Relaxed structures from a DFT study of interstitial Mg at the threading edge (a-type) dislocation in GaN (P63mc)

They can include metastable forms and reference structures, such as a clean host or a free molecule. Learned potentials proposed many of the starting structures, and made any amorphous part.

The defect in the dipole's cell (Ga340MgN340, charge -2), relaxed in r2SCAN:
681
Lattice="27.1075 0 -0.0001 1.6682 27.6389 -0.0003 0 0 10.3674" pbc="T T T"
Ga 19.431 0.143 0.004
Ga 16.053 0.316 0.012
Ga 12.651 0.542 0.01
Ga 2.516 0.557 0
Ga 5.91 0.713 0.004
Ga 9.267 0.711 0.008
Ga 17.816 2.932 0.006
Ga 21.12 2.876 0.002
Ga 24.437 2.933 -0.001
Ga 0.711 3.098 0
Ga 14.463 3.096 0.008
Ga 4.133 3.301 0.003
Ga 11.054 3.314 0.007
Ga 7.597 3.477 0.007
Ga 19.517 5.633 0.003
Ga 22.758 5.625 0.001
Ga 16.264 5.724 0.003
Ga 18.038 8.445 0.006
Ga 21.156 8.388 0.004
Ga 24.284 8.412 0.002
Ga 27.393 8.523 0.002
Ga 14.956 8.579 0.007
Ga 3.325 8.728 0.003
Ga 11.945 8.785 0.005
Ga 19.641 11.206 0.005
Ga 22.702 11.177 0.002
Ga 16.611 11.337 0.007
Ga 25.756 11.258 0
Ga 13.619 11.53 0.005
Ga 10.676 11.8 0
Ga 21.179 13.967 -0.001
Ga 18.176 14.098 0.004
Ga 15.192 14.29 0.005
Ga 12.215 14.507 0.006
Ga 6.108 14.611 0
Ga 9.177 14.631 0.003
Ga 16.764 17.05 0.004
Ga 13.767 17.243 0.008
Ga 7.644 17.404 0.003
Ga 10.722 17.371 0.007
Ga 15.389 19.979 0.009
Ga 12.312 20.109 0.009
Ga 6.076 20.151 -0.001
Ga 9.199 20.171 0.006
Ga 20.601 22.138 0.022
Ga 17.25 22.64 -0.001
Ga 14.035 22.807 0.008
Ga 7.618 22.918 0.001
Ga 10.828 22.902 0.006
Ga 22.746 24.96 0
Ga 19.308 25.135 0.013
Ga 15.889 25.417 0.01
Ga 9.244 25.649 0.004
Ga 12.546 25.583 0.007
N 24.158 19.467 1.832
N 27.399 8.53 1.95
N 3.333 8.745 1.942
N 11.931 8.806 1.945
N 6.159 9.154 1.897
N 9.115 9.194 1.894
N 19.644 11.21 1.947
N 22.702 11.178 1.943
N 25.755 11.261 1.941
N 1.655 11.461 1.939
N 13.622 11.549 1.947
N 4.586 11.778 1.928
N 10.69 11.826 1.93
N 7.633 11.924 1.924
N 21.184 13.961 1.933
N 24.213 13.985 1.927
N 18.181 14.102 1.944
N 27.208 14.177 1.93
N 15.199 14.308 1.947
N 3.061 14.461 1.934
N 12.224 14.526 1.943
N 6.099 14.625 1.936
N 9.179 14.644 1.939
N 22.706 16.681 1.902
N 19.726 16.829 1.929
N 25.686 16.859 1.905
N 16.761 17.066 1.945
N 1.529 17.172 1.927
N 4.564 17.345 1.937
N 13.767 17.259 1.948
N 7.642 17.413 1.943
N 10.723 17.383 1.947
N 21.317 19.544 1.944
N 18.385 19.811 1.936
N 27.046 19.885 1.91
N 15.372 19.993 1.95
N 2.983 20.061 1.931
N 6.079 20.156 1.944
N 25.192 22.55 1.855
N 28.346 22.725 1.917
N 4.418 22.848 1.943
N 26.316 25.243 1.95
N 19.439 0.132 1.976
N 22.793 0.143 1.967
N 16.035 0.315 1.977
N 26.219 0.334 1.96
N 2.52 0.529 1.963
N 12.64 0.522 1.974
N 5.909 0.696 1.972
N 9.26 0.697 1.976
N 17.816 2.918 1.972
N 21.122 2.866 1.967
N 24.44 2.914 1.965
N 0.715 3.07 1.964
N 14.454 3.08 1.973
N 4.134 3.269 1.971
N 11.048 3.288 1.977
N 7.594 3.471 1.987
N 19.515 5.628 1.964
N 22.76 5.617 1.962
N 16.257 5.718 1.968
N 26.033 5.688 1.962
N 2.256 5.848 1.966
N 12.942 5.888 1.972
N 5.678 6.12 1.979
N 9.527 6.165 1.981
N 21.156 8.389 1.954
N 24.287 8.413 1.952
N 18.035 8.451 1.956
N 14.947 8.593 1.956
N 16.614 11.349 1.95
N 12.304 20.118 1.953
N 9.197 20.175 1.95
N 20.428 22.441 1.986
N 17.206 22.656 1.952
N 14.017 22.808 1.961
N 7.619 22.913 1.954
N 10.82 22.9 1.959
N 22.8 24.951 1.977
N 19.248 25.196 1.978
N 2.606 25.444 1.95
N 15.862 25.408 1.971
N 5.941 25.588 1.959
N 9.239 25.636 1.966
N 12.533 25.572 1.969
Ga 19.461 1.984 2.598
Ga 22.78 1.994 2.593
Ga 16.101 2.144 2.603
Ga 26.161 2.164 2.593
Ga 2.463 2.359 2.597
Ga 12.712 2.353 2.605
Ga 5.894 2.547 2.603
Ga 9.295 2.549 2.606
Ga 21.133 4.708 2.597
Ga 17.867 4.761 2.599
Ga 24.407 4.756 2.595
Ga 0.625 4.9 2.596
Ga 14.56 4.912 2.601
Ga 4.021 5.097 2.603
Ga 11.176 5.12 2.606
Ga 7.59 5.328 2.642
Ga 19.576 7.471 2.6
Ga 22.728 7.459 2.597
Ga 25.88 7.527 2.597
Ga 16.442 7.558 2.602
Ga 1.897 7.668 2.599
Ga 13.348 7.708 2.603
Ga 4.929 7.878 2.601
Ga 10.343 7.918 2.601
Ga 21.164 10.229 2.597
Ga 18.09 10.294 2.6
Ga 24.25 10.252 2.595
Ga 15.055 10.438 2.601
Ga 27.316 10.368 2.595
Ga 3.224 10.582 2.594
Ga 12.061 10.645 2.597
Ga 6.144 10.946 2.595
Ga 9.142 10.977 2.595
Ga 19.647 13.047 2.596
Ga 22.7 13.009 2.59
Ga 25.754 13.092 2.588
Ga 16.636 13.195 2.598
Ga 1.657 13.298 2.588
Ga 13.65 13.395 2.598
Ga 4.62 13.59 2.593
Ga 10.677 13.636 2.599
Ga 7.645 13.721 2.596
Ga 21.175 15.784 2.587
Ga 24.224 15.801 2.579
Ga 18.19 15.946 2.596
Ga 27.235 16.003 2.579
Ga 15.216 16.157 2.598
Ga 3.089 16.288 2.587
Ga 6.118 16.442 2.594
Ga 12.22 16.354 2.6
Ga 9.179 16.462 2.598
Ga 22.676 18.466 2.562
Ga 19.79 18.668 2.581
Ga 25.7 18.653 2.561
Ga 16.839 18.917 2.596
Ga 1.51 19.006 2.574
Ga 13.815 19.097 2.6
Ga 4.553 19.172 2.587
Ga 7.644 19.24 2.594
Ga 10.742 19.212 2.599
Ga 24.221 21.152 2.556
Ga 18.739 21.634 2.582
Ga 26.871 21.716 2.565
Ga 15.582 21.819 2.599
Ga 2.86 21.887 2.578
Ga 12.403 21.949 2.597
Ga 6.034 21.986 2.588
Ga 9.219 22.007 2.594
Ga 20.865 24.168 2.617
Ga 24.638 24.299 2.571
Ga 17.497 24.451 2.603
Ga 28.07 24.533 2.571
Ga 14.164 24.632 2.598
Ga 4.307 24.675 2.583
Ga 7.602 24.747 2.591
Ga 10.876 24.733 2.596
Ga 22.774 26.836 2.59
Ga 19.358 27.008 2.605
Ga 26.214 27.065 2.585
Ga 15.963 27.228 2.603
Ga 2.525 27.267 2.588
Ga 5.913 27.425 2.593
Ga 12.588 27.408 2.6
Ga 9.254 27.478 2.597
Ga 7.649 8.441 2.724
Mg 21.563 21.195 3.09
N 23.698 21.303 4.304
N 19.579 7.468 4.548
N 22.729 7.459 4.545
N 25.876 7.526 4.542
N 16.45 7.551 4.547
N 1.882 7.662 4.537
N 13.368 7.694 4.542
N 4.899 7.856 4.529
N 10.38 7.89 4.529
N 7.653 8.153 4.517
N 21.164 10.214 4.54
N 24.256 10.24 4.537
N 18.085 10.274 4.543
N 15.047 10.414 4.543
N 27.324 10.355 4.535
N 3.235 10.564 4.532
N 12.052 10.622 4.536
N 6.16 10.902 4.512
N 9.129 10.936 4.511
N 19.639 13.02 4.534
N 22.706 12.99 4.528
N 25.766 13.079 4.526
N 16.618 13.163 4.539
N 1.674 13.281 4.529
N 13.628 13.365 4.54
N 4.638 13.565 4.525
N 10.659 13.61 4.53
N 7.646 13.698 4.524
N 21.169 15.756 4.518
N 24.224 15.8 4.51
N 18.165 15.904 4.532
N 27.239 15.999 4.517
N 15.189 16.121 4.54
N 3.102 16.268 4.525
N 12.199 16.33 4.539
N 6.123 16.426 4.53
N 9.17 16.445 4.535
N 22.641 18.495 4.483
N 19.728 18.614 4.512
N 25.646 18.695 4.487
N 16.792 18.871 4.535
N 1.499 18.991 4.515
N 13.79 19.074 4.544
N 4.549 19.162 4.531
N 7.638 19.23 4.539
N 10.729 19.199 4.543
N 18.68 21.591 4.537
N 26.744 21.704 4.516
N 2.826 21.886 4.533
N 6.022 21.988 4.543
N 9.21 22.008 4.549
N 24.629 24.322 4.535
N 28.06 24.543 4.536
N 4.302 24.691 4.546
N 19.457 2.015 4.564
N 22.787 2.023 4.559
N 16.102 2.17 4.566
N 26.165 2.197 4.554
N 2.464 2.392 4.56
N 12.709 2.386 4.569
N 5.894 2.57 4.572
N 9.291 2.573 4.575
N 21.135 4.724 4.556
N 17.868 4.778 4.559
N 24.409 4.775 4.553
N 0.622 4.924 4.554
N 14.565 4.93 4.561
N 4.017 5.126 4.564
N 11.178 5.145 4.569
N 7.59 5.338 4.6
N 15.557 21.814 4.554
N 12.389 21.948 4.553
N 20.967 24.173 4.583
N 17.504 24.479 4.569
N 10.87 24.747 4.558
N 14.159 24.653 4.562
N 7.598 24.76 4.553
N 22.777 26.882 4.566
N 19.368 27.024 4.573
N 26.217 27.098 4.55
N 2.525 27.297 4.551
N 15.959 27.263 4.567
N 5.913 27.45 4.558
N 12.582 27.436 4.566
N 9.251 27.499 4.563
Ga 24.038 19.575 5.111
Ga 24.963 22.488 5.109
Ga 19.428 0.147 5.188
Ga 22.782 0.161 5.181
Ga 16.051 0.318 5.197
Ga 26.208 0.36 5.181
Ga 12.65 0.541 5.195
Ga 2.515 0.555 5.184
Ga 5.91 0.712 5.188
Ga 9.266 0.711 5.192
Ga 17.815 2.933 5.19
Ga 21.12 2.877 5.186
Ga 24.437 2.934 5.183
Ga 0.71 3.097 5.185
Ga 14.462 3.096 5.192
Ga 4.133 3.3 5.186
Ga 11.054 3.314 5.191
Ga 7.597 3.477 5.19
Ga 19.517 5.634 5.187
Ga 22.758 5.625 5.185
Ga 16.263 5.724 5.187
Ga 26.026 5.701 5.182
Ga 2.248 5.862 5.179
Ga 12.955 5.894 5.183
Ga 5.681 6.144 5.177
Ga 9.53 6.193 5.178
Ga 18.038 8.445 5.19
Ga 21.156 8.387 5.188
Ga 24.284 8.412 5.186
Ga 27.393 8.524 5.186
Ga 14.955 8.579 5.191
Ga 3.325 8.729 5.187
Ga 11.944 8.784 5.189
Ga 6.194 9.1 5.168
Ga 9.091 9.14 5.166
Ga 19.64 11.204 5.189
Ga 22.701 11.176 5.186
Ga 16.61 11.335 5.191
Ga 25.756 11.258 5.184
Ga 1.661 11.449 5.183
Ga 13.618 11.529 5.189
Ga 4.606 11.753 5.181
Ga 10.676 11.8 5.184
Ga 7.637 11.901 5.181
Ga 21.177 13.964 5.185
Ga 24.207 13.996 5.179
Ga 18.173 14.093 5.189
Ga 27.211 14.175 5.177
Ga 15.191 14.289 5.189
Ga 3.075 14.443 5.18
Ga 12.214 14.507 5.189
Ga 6.107 14.611 5.184
Ga 9.176 14.631 5.187
Ga 22.672 16.732 5.179
Ga 19.719 16.839 5.193
Ga 25.659 16.885 5.164
Ga 16.758 17.046 5.189
Ga 1.529 17.156 5.172
Ga 13.764 17.242 5.192
Ga 4.566 17.333 5.182
Ga 7.643 17.404 5.187
Ga 10.721 17.371 5.191
Ga 18.379 19.78 5.186
Ga 27.003 19.866 5.153
Ga 2.961 20.049 5.174
Ga 15.38 19.978 5.195
Ga 12.308 20.109 5.194
Ga 6.072 20.151 5.184
Ga 9.197 20.171 5.19
Ga 17.244 22.637 5.208
Ga 28.265 22.712 5.165
Ga 14.033 22.807 5.195
Ga 4.392 22.851 5.178
Ga 7.614 22.918 5.186
Ga 10.825 22.902 5.191
Ga 22.733 24.978 5.188
Ga 19.303 25.145 5.219
Ga 26.284 25.255 5.169
Ga 15.888 25.416 5.198
Ga 2.588 25.461 5.176
Ga 5.937 25.603 5.183
Ga 9.243 25.648 5.188
Ga 12.545 25.583 5.192
Ga 21.217 19.636 5.265
Ga 20.506 22.189 5.309
N 24.101 19.558 7.025
N 26.213 0.327 7.144
N 2.516 0.524 7.147
N 24.44 2.913 7.149
N 0.714 3.067 7.148
N 19.515 5.628 7.148
N 22.761 5.618 7.146
N 26.032 5.688 7.146
N 21.156 8.389 7.138
N 24.287 8.415 7.136
N 18.035 8.451 7.14
N 27.399 8.531 7.133
N 14.946 8.592 7.139
N 3.331 8.747 7.126
N 11.93 8.806 7.128
N 6.159 9.154 7.081
N 9.115 9.194 7.077
N 19.644 11.211 7.131
N 22.702 11.18 7.127
N 16.613 11.348 7.134
N 25.754 11.264 7.125
N 1.653 11.466 7.123
N 13.622 11.548 7.131
N 4.585 11.778 7.112
N 10.689 11.826 7.114
N 7.632 11.924 7.108
N 21.183 13.963 7.117
N 24.211 13.992 7.112
N 18.178 14.1 7.128
N 27.202 14.189 7.114
N 15.197 14.307 7.131
N 3.059 14.463 7.117
N 12.223 14.526 7.127
N 6.097 14.626 7.119
N 9.178 14.645 7.123
N 22.703 16.694 7.096
N 19.717 16.831 7.121
N 25.668 16.891 7.093
N 16.756 17.064 7.129
N 1.525 17.176 7.111
N 4.56 17.346 7.121
N 13.764 17.259 7.132
N 7.639 17.413 7.127
N 10.72 17.383 7.131
N 21.286 19.548 7.117
N 18.376 19.808 7.121
N 27.026 19.881 7.089
N 15.368 19.99 7.134
N 2.969 20.058 7.115
N 12.301 20.117 7.137
N 6.072 20.155 7.127
N 9.193 20.175 7.134
N 20.396 22.457 7.147
N 24.995 22.481 7.062
N 28.273 22.703 7.111
N 4.394 22.842 7.128
N 14.02 22.805 7.146
N 7.611 22.911 7.138
N 10.818 22.899 7.143
N 26.299 25.222 7.132
N 2.594 25.433 7.134
N 5.936 25.584 7.143
N 9.237 25.635 7.149
N 19.438 0.137 7.159
N 22.79 0.141 7.152
N 16.034 0.318 7.161
N 12.64 0.521 7.159
N 5.907 0.694 7.156
N 9.259 0.696 7.16
N 17.816 2.92 7.156
N 21.123 2.866 7.151
N 14.453 3.081 7.157
N 4.133 3.268 7.154
N 11.047 3.287 7.16
N 7.593 3.47 7.171
N 16.256 5.718 7.152
N 2.256 5.848 7.15
N 12.942 5.888 7.156
N 5.677 6.12 7.163
N 9.526 6.165 7.165
N 17.225 22.637 7.152
N 22.788 24.959 7.163
N 19.254 25.201 7.176
N 15.865 25.403 7.156
N 12.533 25.571 7.153
Ga 22.641 18.507 7.749
Ga 25.64 18.71 7.732
Ga 26.735 21.695 7.727
Ga 24.608 24.282 7.748
Ga 19.46 1.986 7.782
Ga 22.78 1.993 7.777
Ga 16.101 2.145 7.787
Ga 26.159 2.159 7.777
Ga 2.461 2.356 7.781
Ga 12.712 2.352 7.789
Ga 5.893 2.546 7.787
Ga 9.295 2.549 7.789
Ga 21.133 4.709 7.78
Ga 17.866 4.762 7.783
Ga 24.407 4.755 7.778
Ga 0.624 4.898 7.779
Ga 14.56 4.912 7.785
Ga 4.02 5.096 7.786
Ga 11.176 5.119 7.79
Ga 7.59 5.327 7.826
Ga 19.576 7.471 7.783
Ga 22.728 7.46 7.781
Ga 25.88 7.527 7.78
Ga 16.442 7.558 7.785
Ga 1.896 7.668 7.782
Ga 13.348 7.708 7.787
Ga 4.928 7.878 7.784
Ga 10.343 7.918 7.785
Ga 21.164 10.23 7.781
Ga 18.09 10.294 7.784
Ga 24.25 10.254 7.779
Ga 15.055 10.438 7.785
Ga 27.315 10.37 7.778
Ga 3.222 10.584 7.777
Ga 12.06 10.645 7.781
Ga 6.143 10.946 7.778
Ga 9.142 10.978 7.779
Ga 19.647 13.048 7.779
Ga 22.7 13.013 7.774
Ga 25.752 13.097 7.772
Ga 16.635 13.194 7.783
Ga 1.651 13.305 7.771
Ga 13.648 13.395 7.781
Ga 4.617 13.591 7.777
Ga 10.675 13.636 7.782
Ga 7.643 13.721 7.78
Ga 21.172 15.792 7.769
Ga 24.219 15.813 7.764
Ga 18.186 15.947 7.782
Ga 27.219 16.023 7.76
Ga 15.213 16.157 7.782
Ga 3.083 16.291 7.77
Ga 6.115 16.443 7.777
Ga 12.218 16.354 7.783
Ga 9.177 16.463 7.782
Ga 19.796 18.695 7.788
Ga 16.839 18.917 7.781
Ga 1.488 19.011 7.759
Ga 13.813 19.096 7.784
Ga 4.543 19.174 7.77
Ga 7.64 19.241 7.778
Ga 10.74 19.212 7.782
Ga 23.78 21.217 7.847
Ga 18.823 21.611 7.791
Ga 15.595 21.816 7.781
Ga 2.819 21.884 7.756
Ga 12.404 21.948 7.781
Ga 6.021 21.986 7.77
Ga 9.215 22.007 7.777
Ga 20.897 24.111 7.814
Ga 17.512 24.438 7.78
Ga 28.054 24.518 7.757
Ga 14.168 24.629 7.781
Ga 4.299 24.671 7.767
Ga 7.599 24.745 7.775
Ga 10.875 24.732 7.78
Ga 22.767 26.836 7.776
Ga 19.36 27.007 7.791
Ga 26.207 27.052 7.766
Ga 15.965 27.224 7.786
Ga 2.52 27.26 7.771
Ga 5.911 27.422 7.776
Ga 12.589 27.407 7.784
Ga 9.253 27.477 7.781
Ga 7.648 8.441 7.907
N 19.458 2.013 9.748
N 22.787 2.022 9.743
N 26.166 2.199 9.737
N 2.464 2.393 9.743
N 21.135 4.723 9.74
N 17.868 4.777 9.742
N 24.409 4.774 9.737
N 0.622 4.925 9.737
N 14.566 4.93 9.745
N 4.018 5.126 9.748
N 19.579 7.468 9.731
N 22.728 7.459 9.729
N 25.876 7.526 9.726
N 16.45 7.551 9.731
N 1.882 7.662 9.721
N 13.369 7.694 9.726
N 4.899 7.856 9.712
N 10.38 7.89 9.713
N 7.654 8.152 9.701
N 21.164 10.215 9.724
N 24.256 10.24 9.721
N 18.085 10.275 9.726
N 15.048 10.415 9.727
N 27.324 10.354 9.719
N 3.236 10.563 9.716
N 12.052 10.622 9.72
N 6.161 10.902 9.696
N 9.13 10.936 9.695
N 19.64 13.021 9.718
N 22.706 12.991 9.712
N 25.766 13.079 9.71
N 16.62 13.165 9.724
N 1.676 13.278 9.711
N 13.63 13.366 9.723
N 4.639 13.564 9.708
N 10.66 13.61 9.713
N 7.646 13.697 9.707
N 21.173 15.757 9.7
N 24.226 15.801 9.695
N 18.172 15.911 9.719
N 27.247 15.992 9.697
N 15.193 16.123 9.724
N 3.105 16.266 9.709
N 12.201 16.33 9.723
N 6.125 16.425 9.714
N 9.172 16.445 9.718
N 22.645 18.513 9.672
N 19.766 18.637 9.716
N 25.675 18.678 9.658
N 16.806 18.876 9.722
N 1.509 18.989 9.701
N 13.795 19.075 9.729
N 4.554 19.161 9.714
N 7.641 19.23 9.722
N 10.732 19.199 9.727
N 23.777 21.305 9.673
N 18.703 21.604 9.737
N 26.792 21.701 9.679
N 15.56 21.814 9.738
N 2.844 21.885 9.71
N 12.391 21.948 9.736
N 6.028 21.988 9.724
N 9.213 22.008 9.732
N 24.646 24.329 9.716
N 17.505 24.483 9.75
N 28.066 24.548 9.722
N 4.305 24.692 9.73
N 10.871 24.747 9.742
N 14.16 24.653 9.746
N 7.6 24.761 9.736
N 26.22 27.104 9.731
N 2.527 27.3 9.733
N 12.583 27.436 9.75
N 5.914 27.451 9.741
N 9.252 27.5 9.746
N 16.103 2.169 9.75
N 12.709 2.386 9.752
N 5.894 2.571 9.755
N 9.291 2.573 9.759
N 11.179 5.145 9.753
N 7.591 5.338 9.783
N 20.973 24.141 9.784
N 22.777 26.873 9.752
N 19.372 27.022 9.759
N 15.96 27.264 9.751
Ga 9.091 9.14 10.35
Ga 22.672 16.746 10.346
Ga 25.67 16.877 10.338
Ga 24.078 19.552 10.286
Ga 27.013 19.869 10.327
Ga 25.06 22.504 10.275
Ga 28.292 22.714 10.329
Ga 22.782 0.158 10.363
Ga 26.21 0.363 10.364
Ga 26.026 5.7 10.366
Ga 2.248 5.862 10.363
Ga 12.955 5.894 10.366
Ga 5.681 6.144 10.36
Ga 9.53 6.193 10.361
Ga 6.194 9.1 10.352
Ga 1.662 11.447 10.366
Ga 4.607 11.752 10.364
Ga 7.637 11.901 10.365
Ga 24.207 13.998 10.361
Ga 27.214 14.171 10.359
Ga 3.076 14.442 10.363
Ga 19.731 16.856 10.363
Ga 1.532 17.155 10.353
Ga 4.569 17.333 10.364
Ga 18.404 19.79 10.363
Ga 21.268 19.768 10.354
Ga 2.969 20.05 10.355
Ga 4.402 22.852 10.357
Ga 26.291 25.264 10.352
Ga 2.593 25.465 10.358
Ga 5.939 25.605 10.366
